Relaxed structures from a DFT study of a neutral In atom on Si's site in H-covered Si(001)-2×1, strained by +3.0% in its plane

They can include metastable forms and reference structures, such as a clean host or a free molecule. Learned potentials proposed many of the starting structures, and made any amorphous part.

A slab (H48InSi223, net moment 1 μB), relaxed in r2SCAN+rVV10 with the first 64 atoms held:
272
Lattice="15.836 0 0 0 15.836 0 0 0 32.5" pbc="T T F"
H 1.154 1.98 6
H 2.805 1.98 6
H 5.113 1.98 6
H 6.764 1.98 6
H 9.072 1.98 6
H 10.723 1.98 6
H 13.031 1.98 6
H 14.682 1.98 6
H 1.154 5.939 6
H 2.805 5.939 6
H 5.113 5.939 6
H 6.764 5.939 6
H 9.072 5.939 6
H 10.723 5.939 6
H 13.031 5.939 6
H 14.682 5.939 6
H 1.154 9.898 6
H 2.805 9.898 6
H 5.113 9.898 6
H 6.764 9.898 6
H 9.072 9.898 6
H 10.723 9.898 6
H 13.031 9.898 6
H 14.682 9.898 6
H 1.154 13.857 6
H 2.805 13.857 6
H 5.113 13.857 6
H 6.764 13.857 6
H 9.072 13.857 6
H 10.723 13.857 6
H 13.031 13.857 6
H 14.682 13.857 6
Si 0 1.98 6.942
Si 3.959 1.98 6.942
Si 7.918 1.98 6.942
Si 11.877 1.98 6.942
Si 0 5.939 6.942
Si 3.959 5.939 6.942
Si 7.918 5.939 6.942
Si 11.877 5.939 6.942
Si 0 9.898 6.942
Si 3.959 9.898 6.942
Si 7.918 9.898 6.942
Si 11.877 9.898 6.942
Si 0 13.857 6.942
Si 3.959 13.857 6.942
Si 7.918 13.857 6.942
Si 11.877 13.857 6.942
Si 0 0 8.273
Si 3.959 0 8.273
Si 7.918 0 8.273
Si 11.877 0 8.273
Si 0 3.959 8.273
Si 3.959 3.959 8.273
Si 7.918 3.959 8.273
Si 11.877 3.959 8.273
Si 0 7.918 8.273
Si 3.959 7.918 8.273
Si 7.918 7.918 8.273
Si 11.877 7.918 8.273
Si 0 11.877 8.273
Si 3.959 11.877 8.273
Si 7.918 11.877 8.273
Si 11.877 11.877 8.273
Si 1.979 0 9.598
Si 5.939 0 9.604
Si 9.898 0 9.597
Si 13.856 0 9.604
Si 1.979 3.959 9.598
Si 5.939 3.959 9.604
Si 9.898 3.959 9.597
Si 13.856 3.959 9.604
Si 1.98 7.918 9.598
Si 5.939 7.918 9.604
Si 9.897 7.918 9.597
Si 13.856 7.918 9.604
Si 1.979 11.877 9.598
Si 5.939 11.877 9.604
Si 9.897 11.877 9.597
Si 13.856 11.877 9.604
Si 1.98 1.979 10.924
Si 5.94 1.98 10.934
Si 9.898 1.98 10.922
Si 13.856 1.98 10.934
Si 1.98 5.939 10.923
Si 5.939 5.939 10.934
Si 9.898 5.939 10.922
Si 13.856 5.939 10.934
Si 1.98 9.898 10.923
Si 5.939 9.897 10.934
Si 9.898 9.897 10.922
Si 13.856 9.898 10.934
Si 1.98 13.857 10.924
Si 5.939 13.856 10.934
Si 9.897 13.856 10.922
Si 13.856 13.856 10.934
Si 0.006 1.981 12.257
Si 3.954 1.981 12.256
Si 7.926 1.98 12.256
Si 11.869 1.981 12.256
Si 0.006 5.939 12.256
Si 3.953 5.939 12.256
Si 7.926 5.939 12.256
Si 11.869 5.94 12.256
Si 0.006 9.897 12.256
Si 3.953 9.897 12.256
Si 7.925 9.897 12.256
Si 11.869 9.898 12.256
Si 0.005 13.855 12.257
Si 3.954 13.856 12.257
Si 7.926 13.856 12.256
Si 11.869 13.856 12.256
Si 0.007 0 13.583
Si 3.953 0.001 13.583
Si 7.93 0 13.583
Si 11.866 0 13.583
Si 0.009 3.961 13.585
Si 3.95 3.96 13.584
Si 7.929 3.96 13.584
Si 11.866 3.961 13.584
Si 0.009 7.918 13.585
Si 3.95 7.918 13.584
Si 7.929 7.918 13.584
Si 11.866 7.919 13.584
Si 0.009 11.875 13.585
Si 3.95 11.877 13.584
Si 7.929 11.876 13.584
Si 11.866 11.877 13.584
Si 1.98 0.001 14.927
Si 5.943 0 14.891
Si 9.898 0 14.935
Si 13.852 0 14.89
Si 1.98 3.962 14.933
Si 5.941 3.962 14.889
Si 9.898 3.962 14.936
Si 13.854 3.963 14.89
Si 1.98 7.919 14.933
Si 5.94 7.918 14.889
Si 9.898 7.918 14.936
Si 13.855 7.918 14.89
Si 1.98 11.875 14.933
Si 5.94 11.875 14.889
Si 9.897 11.875 14.936
Si 13.854 11.874 14.89
Si 5.943 1.982 16.206
Si 13.854 1.982 16.205
Si 5.941 5.94 16.208
Si 13.853 5.941 16.209
Si 5.941 9.897 16.208
Si 13.853 9.896 16.21
Si 5.943 13.854 16.206
Si 13.855 13.854 16.206
Si 1.978 1.979 16.264
Si 9.899 1.981 16.271
Si 1.979 5.941 16.272
Si 9.898 5.94 16.276
Si 1.98 9.896 16.272
Si 9.898 9.896 16.276
Si 1.979 13.859 16.263
Si 9.899 13.855 16.272
Si 3.993 1.979 17.556
Si 7.887 1.987 17.57
Si 11.911 1.986 17.568
Si 15.802 1.98 17.559
Si 3.996 5.942 17.566
Si 7.883 5.943 17.572
Si 11.911 5.944 17.575
Si 15.799 5.941 17.565
Si 3.996 9.896 17.566
Si 7.883 9.894 17.572
Si 11.91 9.892 17.575
Si 15.799 9.897 17.565
Si 3.993 13.859 17.557
Si 7.887 13.852 17.57
Si 11.91 13.852 17.569
Si 15.802 13.859 17.559
Si 4.007 0.001 18.885
Si 7.87 0.001 18.89
Si 11.931 0.001 18.888
Si 15.786 0.002 18.887
Si 4.006 3.956 18.883
Si 7.876 3.966 18.903
Si 11.923 3.964 18.901
Si 15.786 3.958 18.886
Si 4.014 7.919 18.9
Si 7.87 7.918 18.907
Si 11.917 7.917 18.914
Si 15.782 7.919 18.895
Si 4.006 11.882 18.883
Si 7.876 11.87 18.903
Si 11.926 11.872 18.901
Si 15.789 11.882 18.884
Si 1.979 0.002 20.102
Si 9.902 0.002 20.1
Si 1.979 3.96 20.101
Si 9.902 3.985 20.134
Si 1.978 7.919 20.105
Si 9.888 7.915 20.14
Si 1.979 11.879 20.101
Si 9.901 11.853 20.134
Si 5.936 0.003 20.319
Si 13.86 0.002 20.325
Si 5.932 3.958 20.316
Si 13.862 3.959 20.321
Si 5.942 7.918 20.341
Si 13.856 7.92 20.336
Si 5.933 11.883 20.316
Si 13.865 11.881 20.32
Si 1.98 1.981 21.385
Si 9.901 1.983 21.383
Si 1.979 5.938 21.387
Si 1.98 9.901 21.387
Si 1.981 13.858 21.385
Si 9.903 13.855 21.382
Si 9.877 5.956 21.456
Si 9.886 9.875 21.452
Si 5.94 1.98 21.692
Si 13.856 1.982 21.694
Si 5.943 5.922 21.701
Si 13.852 5.929 21.698
Si 5.943 9.915 21.701
Si 13.856 9.913 21.696
Si 5.94 13.86 21.691
Si 13.857 13.859 21.694
Si 0.133 1.982 22.875
Si 3.826 1.982 22.875
Si 8.054 1.966 22.867
Si 11.744 1.986 22.88
Si 0.13 5.938 22.873
Si 3.828 5.937 22.871
Si 8.012 5.909 22.918
Si 11.763 5.967 22.912
Si 0.132 9.901 22.873
Si 3.828 9.902 22.873
Si 8.019 9.945 22.906
Si 11.769 9.876 22.91
Si 0.134 13.858 22.876
Si 3.827 13.858 22.875
Si 8.055 13.88 22.865
Si 11.746 13.855 22.879
Si 0.771 0.002 24.05
Si 3.19 0.002 24.05
Si 8.692 0.005 24.045
Si 11.11 0.003 24.049
Si 8.684 3.933 24.046
Si 0.771 7.919 24.046
Si 3.192 7.919 24.046
Si 8.686 11.913 24.045
Si 0.77 3.961 24.051
Si 3.189 3.962 24.051
Si 11.107 3.967 24.055
Si 0.771 11.878 24.051
Si 3.19 11.878 24.051
Si 11.109 11.875 24.053
Si 11.318 7.926 24.189
In 8.685 7.917 24.528
H 12.19 7.923 25.404
H 0.274 0.002 25.458
H 3.687 0.002 25.458
H 8.188 0.002 25.451
H 11.607 0 25.458
H 8.2 3.89 25.458
H 11.594 3.93 25.467
H 0.272 3.957 25.458
H 3.687 3.958 25.458
H 0.276 7.92 25.455
H 3.686 7.919 25.455
H 0.273 11.882 25.459
H 3.688 11.882 25.459
H 8.194 11.949 25.455
H 11.597 11.907 25.464
H 8.008 7.94 26.119

A slab (H48InSi223, net moment 1 μB), relaxed in r2SCAN+rVV10 with the first 64 atoms held:
272
Lattice="15.836 0 0 0 15.836 0 0 0 32.5" pbc="T T F"
H 1.154 1.98 6
H 2.805 1.98 6
H 5.113 1.98 6
H 6.764 1.98 6
H 9.072 1.98 6
H 10.723 1.98 6
H 13.031 1.98 6
H 14.682 1.98 6
H 1.154 5.939 6
H 2.805 5.939 6
H 5.113 5.939 6
H 6.764 5.939 6
H 9.072 5.939 6
H 10.723 5.939 6
H 13.031 5.939 6
H 14.682 5.939 6
H 1.154 9.898 6
H 2.805 9.898 6
H 5.113 9.898 6
H 6.764 9.898 6
H 9.072 9.898 6
H 10.723 9.898 6
H 13.031 9.898 6
H 14.682 9.898 6
H 1.154 13.857 6
H 2.805 13.857 6
H 5.113 13.857 6
H 6.764 13.857 6
H 9.072 13.857 6
H 10.723 13.857 6
H 13.031 13.857 6
H 14.682 13.857 6
Si 0 1.98 6.942
Si 3.959 1.98 6.942
Si 7.918 1.98 6.942
Si 11.877 1.98 6.942
Si 0 5.939 6.942
Si 3.959 5.939 6.942
Si 7.918 5.939 6.942
Si 11.877 5.939 6.942
Si 0 9.898 6.942
Si 3.959 9.898 6.942
Si 7.918 9.898 6.942
Si 11.877 9.898 6.942
Si 0 13.857 6.942
Si 3.959 13.857 6.942
Si 7.918 13.857 6.942
Si 11.877 13.857 6.942
Si 0 0 8.273
Si 3.959 0 8.273
Si 7.918 0 8.273
Si 11.877 0 8.273
Si 0 3.959 8.273
Si 3.959 3.959 8.273
Si 7.918 3.959 8.273
Si 11.877 3.959 8.273
Si 0 7.918 8.273
Si 3.959 7.918 8.273
Si 7.918 7.918 8.273
Si 11.877 7.918 8.273
Si 0 11.877 8.273
Si 3.959 11.877 8.273
Si 7.918 11.877 8.273
Si 11.877 11.877 8.273
Si 1.979 0 9.598
Si 5.939 0 9.604
Si 9.897 0.001 9.598
Si 13.856 0.001 9.604
Si 1.979 3.959 9.598
Si 5.939 3.96 9.604
Si 9.897 3.96 9.597
Si 13.856 3.96 9.604
Si 1.98 7.918 9.598
Si 5.939 7.918 9.604
Si 9.897 7.918 9.597
Si 13.856 7.918 9.604
Si 1.98 11.877 9.598
Si 5.939 11.877 9.604
Si 9.897 11.877 9.598
Si 13.856 11.877 9.604
Si 1.981 1.98 10.924
Si 5.94 1.98 10.934
Si 9.897 1.98 10.923
Si 13.856 1.98 10.935
Si 1.981 5.939 10.923
Si 5.94 5.939 10.934
Si 9.897 5.939 10.922
Si 13.856 5.939 10.935
Si 1.981 9.897 10.924
Si 5.94 9.897 10.934
Si 9.897 9.897 10.922
Si 13.856 9.897 10.935
Si 1.981 13.856 10.924
Si 5.94 13.857 10.934
Si 9.897 13.857 10.922
Si 13.855 13.857 10.933
Si 0.007 1.981 12.256
Si 3.954 1.981 12.256
Si 7.926 1.981 12.257
Si 11.869 1.981 12.257
Si 0.006 5.939 12.256
Si 3.954 5.939 12.256
Si 7.925 5.939 12.257
Si 11.869 5.939 12.256
Si 0.007 9.896 12.256
Si 3.955 9.897 12.256
Si 7.926 9.897 12.257
Si 11.869 9.897 12.257
Si 0.004 13.856 12.254
Si 3.955 13.857 12.257
Si 7.926 13.856 12.257
Si 11.868 13.857 12.256
Si 0.012 0 13.581
Si 3.955 0.002 13.584
Si 7.93 0.001 13.584
Si 11.865 0.001 13.584
Si 0.011 3.961 13.585
Si 3.953 3.961 13.585
Si 7.929 3.96 13.586
Si 11.865 3.961 13.585
Si 0.011 7.917 13.585
Si 3.953 7.918 13.585
Si 7.929 7.917 13.586
Si 11.864 7.918 13.585
Si 0.012 11.876 13.582
Si 3.955 11.876 13.584
Si 7.93 11.876 13.584
Si 11.865 11.877 13.584
Si 1.983 -0.001 14.928
Si 5.944 0.003 14.893
Si 9.897 0.003 14.938
Si 13.856 0 14.884
Si 1.982 3.961 14.933
Si 5.941 3.962 14.892
Si 9.896 3.962 14.939
Si 13.854 3.962 14.888
Si 1.982 7.919 14.933
Si 5.941 7.917 14.892
Si 9.896 7.917 14.939
Si 13.854 7.917 14.889
Si 1.983 11.88 14.928
Si 5.944 11.876 14.892
Si 9.897 11.876 14.938
Si 13.855 11.877 14.885
Si 5.944 1.983 16.211
Si 13.858 1.981 16.201
Si 5.942 5.939 16.213
Si 13.855 5.94 16.21
Si 5.943 9.895 16.211
Si 13.856 9.896 16.203
Si 5.948 13.856 16.208
Si 13.864 13.857 16.199
Si 1.982 1.977 16.263
Si 9.896 1.983 16.277
Si 1.985 5.94 16.272
Si 9.894 5.939 16.28
Si 1.981 9.902 16.263
Si 9.895 9.895 16.278
Si 1.994 13.857 16.267
Si 9.9 13.857 16.272
Si 3.992 1.977 17.559
Si 7.884 1.991 17.58
Si 11.914 1.981 17.564
Si 15.802 1.979 17.556
Si 3.997 5.94 17.571
Si 7.882 5.94 17.581
Si 11.906 5.939 17.577
Si 15.801 5.94 17.564
Si 3.991 9.904 17.558
Si 7.884 9.89 17.581
Si 11.911 9.897 17.568
Si 15.801 9.901 17.556
Si 4.008 13.858 17.571
Si 7.888 13.858 17.574
Si 11.92 13.857 17.556
Si 15.814 13.858 17.552
Si 4.025 0.004 18.896
Si 7.879 0.005 18.899
Si 4.008 3.949 18.887
Si 7.865 3.968 18.92
Si 11.929 3.958 18.901
Si 15.784 3.956 18.885
Si 4.005 7.932 18.886
Si 7.862 7.91 18.92
Si 11.924 7.917 18.906
Si 15.782 7.925 18.885
Si 4.024 11.876 18.897
Si 7.878 11.874 18.9
Si 11.939 11.88 18.884
Si 15.802 11.882 18.88
Si 11.94 15.834 18.882
Si 15.803 15.834 18.879
Si 1.992 0.003 20.103
Si 9.916 0.005 20.102
Si 1.973 3.957 20.097
Si 9.898 3.97 20.138
Si 1.971 7.924 20.097
Si 9.89 7.907 20.144
Si 1.992 11.878 20.103
Si 9.915 11.874 20.105
Si 5.954 0.013 20.341
Si 5.916 3.968 20.337
Si 13.859 3.963 20.331
Si 5.913 7.917 20.336
Si 13.859 7.918 20.331
Si 5.953 11.87 20.342
Si 13.876 11.884 20.308
Si 13.876 15.832 20.307
Si 1.995 1.981 21.388
Si 9.928 1.974 21.4
Si 1.925 5.941 21.371
Si 9.963 5.933 21.426
Si 1.993 9.9 21.388
Si 9.924 9.903 21.404
Si 1.995 13.858 21.386
Si 9.917 13.859 21.378
Si 5.97 1.993 21.725
Si 13.881 1.965 21.678
Si 5.827 5.942 21.688
Si 13.851 5.941 21.714
Si 5.969 9.89 21.727
Si 13.878 9.915 21.68
Si 5.955 13.86 21.7
Si 13.875 13.858 21.683
Si 3.748 5.942 22.841
Si 8.103 1.949 22.911
Si 0.144 1.977 22.869
Si 3.839 1.987 22.885
Si 11.793 1.968 22.871
Si 0.111 5.941 22.878
Si 11.765 5.941 22.923
Si 0.143 9.906 22.87
Si 3.837 9.896 22.885
Si 8.101 9.941 22.916
Si 11.79 9.911 22.874
Si 0.146 13.859 22.872
Si 3.839 13.859 22.88
Si 8.075 13.864 22.869
Si 11.768 13.858 22.864
In 7.922 5.954 23.197
Si 0.779 0.001 24.05
Si 0.757 3.958 24.049
Si 3.172 3.968 24.045
Si 0.756 7.924 24.049
Si 3.171 7.915 24.047
Si 0.778 11.881 24.05
Si 8.719 11.919 24.045
Si 11.138 11.889 24.047
Si 8.722 15.808 24.045
Si 11.141 15.829 24.046
Si 3.198 0.004 24.054
Si 11.207 3.915 24.094
Si 11.195 7.966 24.098
Si 3.197 11.879 24.054
Si 8.813 3.763 24.254
Si 8.8 8.13 24.273
H 0.277 0 25.456
H 3.689 -0.001 25.464
H 0.251 3.949 25.454
H 11.82 3.896 25.456
H 3.677 3.994 25.451
H 0.25 7.931 25.455
H 3.676 7.889 25.452
H 11.815 7.981 25.458
H 0.277 11.883 25.457
H 3.689 11.883 25.464
H 8.224 11.921 25.455
H 11.644 11.898 25.452
H 8.227 15.807 25.454
H 11.647 15.819 25.451
H 8.45 3.512 25.683
H 8.455 8.416 25.699

A slab (H48InSi223), relaxed in r2SCAN+rVV10 with the first 64 atoms held:
272
Lattice="15.836 0 0 0 15.836 0 0 0 32.5" pbc="T T F"
H 1.154 1.98 6
H 2.805 1.98 6
H 5.113 1.98 6
H 6.764 1.98 6
H 9.072 1.98 6
H 10.723 1.98 6
H 13.031 1.98 6
H 14.682 1.98 6
H 1.154 5.939 6
H 2.805 5.939 6
H 5.113 5.939 6
H 6.764 5.939 6
H 9.072 5.939 6
H 10.723 5.939 6
H 13.031 5.939 6
H 14.682 5.939 6
H 1.154 9.898 6
H 2.805 9.898 6
H 5.113 9.898 6
H 6.764 9.898 6
H 9.072 9.898 6
H 10.723 9.898 6
H 13.031 9.898 6
H 14.682 9.898 6
H 1.154 13.857 6
H 2.805 13.857 6
H 5.113 13.857 6
H 6.764 13.857 6
H 9.072 13.857 6
H 10.723 13.857 6
H 13.031 13.857 6
H 14.682 13.857 6
Si 0 1.98 6.942
Si 3.959 1.98 6.942
Si 7.918 1.98 6.942
Si 11.877 1.98 6.942
Si 0 5.939 6.942
Si 3.959 5.939 6.942
Si 7.918 5.939 6.942
Si 11.877 5.939 6.942
Si 0 9.898 6.942
Si 3.959 9.898 6.942
Si 7.918 9.898 6.942
Si 11.877 9.898 6.942
Si 0 13.857 6.942
Si 3.959 13.857 6.942
Si 7.918 13.857 6.942
Si 11.877 13.857 6.942
Si 0 0 8.273
Si 3.959 0 8.273
Si 7.918 0 8.273
Si 11.877 0 8.273
Si 0 3.959 8.273
Si 3.959 3.959 8.273
Si 7.918 3.959 8.273
Si 11.877 3.959 8.273
Si 0 7.918 8.273
Si 3.959 7.918 8.273
Si 7.918 7.918 8.273
Si 11.877 7.918 8.273
Si 0 11.877 8.273
Si 3.959 11.877 8.273
Si 7.918 11.877 8.273
Si 11.877 11.877 8.273
Si 1.98 0.001 9.598
Si 5.938 0.001 9.604
Si 9.897 0.001 9.598
Si 13.856 0.002 9.603
Si 1.98 3.959 9.598
Si 5.938 3.96 9.604
Si 9.897 3.959 9.598
Si 13.856 3.96 9.604
Si 1.98 7.918 9.598
Si 5.939 7.917 9.604
Si 9.897 7.918 9.598
Si 13.857 7.917 9.604
Si 1.98 11.876 9.598
Si 5.939 11.876 9.604
Si 9.897 11.876 9.598
Si 13.857 11.875 9.603
Si 1.98 1.98 10.924
Si 5.938 1.98 10.934
Si 9.896 1.98 10.924
Si 13.856 1.981 10.935
Si 1.98 5.938 10.924
Si 5.939 5.938 10.935
Si 9.897 5.939 10.924
Si 13.856 5.939 10.935
Si 1.981 9.897 10.924
Si 5.939 9.897 10.934
Si 9.897 9.897 10.924
Si 13.857 9.896 10.935
Si 1.98 13.856 10.923
Si 5.939 13.856 10.932
Si 9.897 13.857 10.923
Si 13.857 13.857 10.928
Si 0.007 1.981 12.257
Si 3.953 1.982 12.258
Si 7.923 1.981 12.258
Si 11.869 1.982 12.257
Si 0.007 5.938 12.257
Si 3.953 5.939 12.258
Si 7.924 5.938 12.258
Si 11.87 5.939 12.257
Si 0.008 9.895 12.257
Si 3.954 9.896 12.258
Si 7.924 9.895 12.257
Si 11.87 9.896 12.257
Si 0.004 13.856 12.251
Si 3.954 13.857 12.256
Si 7.923 13.856 12.256
Si 11.873 13.857 12.251
Si 3.951 0.001 13.583
Si 7.926 0 13.584
Si 0.011 3.96 13.587
Si 3.951 3.96 13.587
Si 7.926 3.96 13.587
Si 11.865 3.961 13.587
Si 0.012 7.916 13.587
Si 3.951 7.917 13.587
Si 7.926 7.917 13.587
Si 11.866 7.917 13.587
Si 0.007 11.879 13.579
Si 3.951 11.877 13.584
Si 7.926 11.876 13.583
Si 11.87 11.879 13.579
Si 0.007 15.834 13.579
Si 11.87 15.834 13.579
Si 5.938 0.001 14.894
Si 13.856 0.002 14.888
Si 1.982 3.961 14.937
Si 5.938 3.961 14.896
Si 9.895 3.961 14.937
Si 13.856 3.961 14.891
Si 1.982 7.916 14.937
Si 5.939 7.916 14.896
Si 9.895 7.916 14.937
Si 13.857 7.916 14.891
Si 1.978 11.881 14.925
Si 5.939 11.875 14.894
Si 9.9 11.881 14.925
Si 13.857 11.875 14.888
Si 1.977 15.832 14.925
Si 9.899 15.832 14.925
Si 5.939 1.982 16.214
Si 13.856 1.982 16.208
Si 5.938 5.938 16.218
Si 13.856 5.938 16.212
Si 5.938 9.895 16.214
Si 13.857 9.895 16.208
Si 5.938 13.856 16.212
Si 13.856 13.856 16.202
Si 1.974 1.971 16.26
Si 9.903 1.971 16.26
Si 1.988 5.938 16.281
Si 9.889 5.938 16.281
Si 1.974 9.905 16.26
Si 9.903 9.905 16.26
Si 1.985 13.857 16.267
Si 9.892 13.856 16.267
Si 3.979 1.973 17.558
Si 7.897 1.973 17.558
Si 11.908 1.982 17.563
Si 15.804 1.982 17.563
Si 4.001 5.938 17.587
Si 7.876 5.939 17.587
Si 11.908 5.938 17.568
Si 15.805 5.939 17.568
Si 3.98 9.904 17.558
Si 7.898 9.904 17.558
Si 11.909 9.894 17.563
Si 15.805 9.895 17.563
Si 3.995 13.856 17.575
Si 7.882 13.857 17.575
Si 11.907 13.856 17.554
Si 15.806 13.857 17.554
Si 4.013 0.003 18.901
Si 7.865 0.003 18.901
Si 4.008 3.937 18.894
Si 7.87 3.938 18.894
Si 11.917 3.96 18.898
Si 15.796 3.961 18.898
Si 4.007 7.939 18.894
Si 7.869 7.94 18.894
Si 11.917 7.916 18.898
Si 15.796 7.917 18.898
Si 4.012 11.874 18.901
Si 7.864 11.874 18.901
Si 11.92 11.879 18.881
Si 15.793 11.88 18.881
Si 11.92 15.833 18.881
Si 15.793 15.834 18.881
Si 1.979 0.004 20.11
Si 9.898 0.003 20.11
Si 1.984 3.97 20.13
Si 9.894 3.969 20.13
Si 1.983 7.907 20.13
Si 9.893 7.907 20.129
Si 1.979 11.873 20.11
Si 9.898 11.873 20.11
Si 5.939 3.855 20.289
Si 13.856 3.957 20.316
Si 13.857 7.919 20.316
Si 5.938 8.022 20.289
Si 13.857 11.887 20.299
Si 13.856 15.826 20.299
Si 5.938 11.889 20.353
Si 5.938 15.824 20.353
Si 1.973 1.983 21.399
Si 9.905 1.982 21.399
Si 1.948 5.939 21.449
Si 9.928 5.938 21.448
Si 1.971 9.895 21.399
Si 9.904 9.894 21.399
Si 1.979 13.857 21.387
Si 9.898 13.856 21.387
Si 5.939 1.958 21.715
Si 13.857 1.96 21.663
Si 13.856 5.938 21.688
Si 5.938 9.919 21.715
Si 13.856 9.917 21.663
Si 5.938 13.856 21.707
Si 13.856 13.856 21.678
In 5.938 5.938 21.829
Si 0.104 1.965 22.861
Si 3.803 1.999 22.907
Si 8.075 1.999 22.907
Si 11.773 1.964 22.862
Si 0.082 5.939 22.892
Si 11.795 5.938 22.892
Si 0.104 9.913 22.862
Si 3.802 9.878 22.907
Si 8.074 9.878 22.907
Si 11.773 9.912 22.861
Si 0.126 13.857 22.867
Si 3.819 13.856 22.886
Si 8.058 13.856 22.886
Si 11.751 13.856 22.867
Si 3.675 5.938 23.043
Si 8.202 5.938 23.043
Si 0.75 11.882 24.047
Si 11.127 11.88 24.046
Si 0.75 15.832 24.046
Si 11.127 15.831 24.046
Si 3.17 0.002 24.055
Si 8.708 0.002 24.055
Si 0.657 3.933 24.073
Si 3.062 3.931 24.14
Si 8.815 3.931 24.139
Si 11.221 3.932 24.074
Si 0.656 7.944 24.074
Si 3.062 7.946 24.139
Si 8.814 7.946 24.139
Si 11.22 7.944 24.073
Si 3.169 11.875 24.055
Si 8.707 11.875 24.056
H 0.084 3.911 25.453
H 11.794 3.912 25.453
H 0.083 7.965 25.453
H 11.793 7.966 25.453
H 0.241 11.886 25.451
H 3.652 11.886 25.469
H 8.225 11.886 25.469
H 11.636 11.884 25.45
H 0.241 15.829 25.45
H 3.652 15.826 25.469
H 8.225 15.826 25.469
H 11.637 15.827 25.451
H 3.534 3.871 25.556
H 8.342 3.871 25.555
H 3.535 8.006 25.555
H 8.343 8.005 25.556
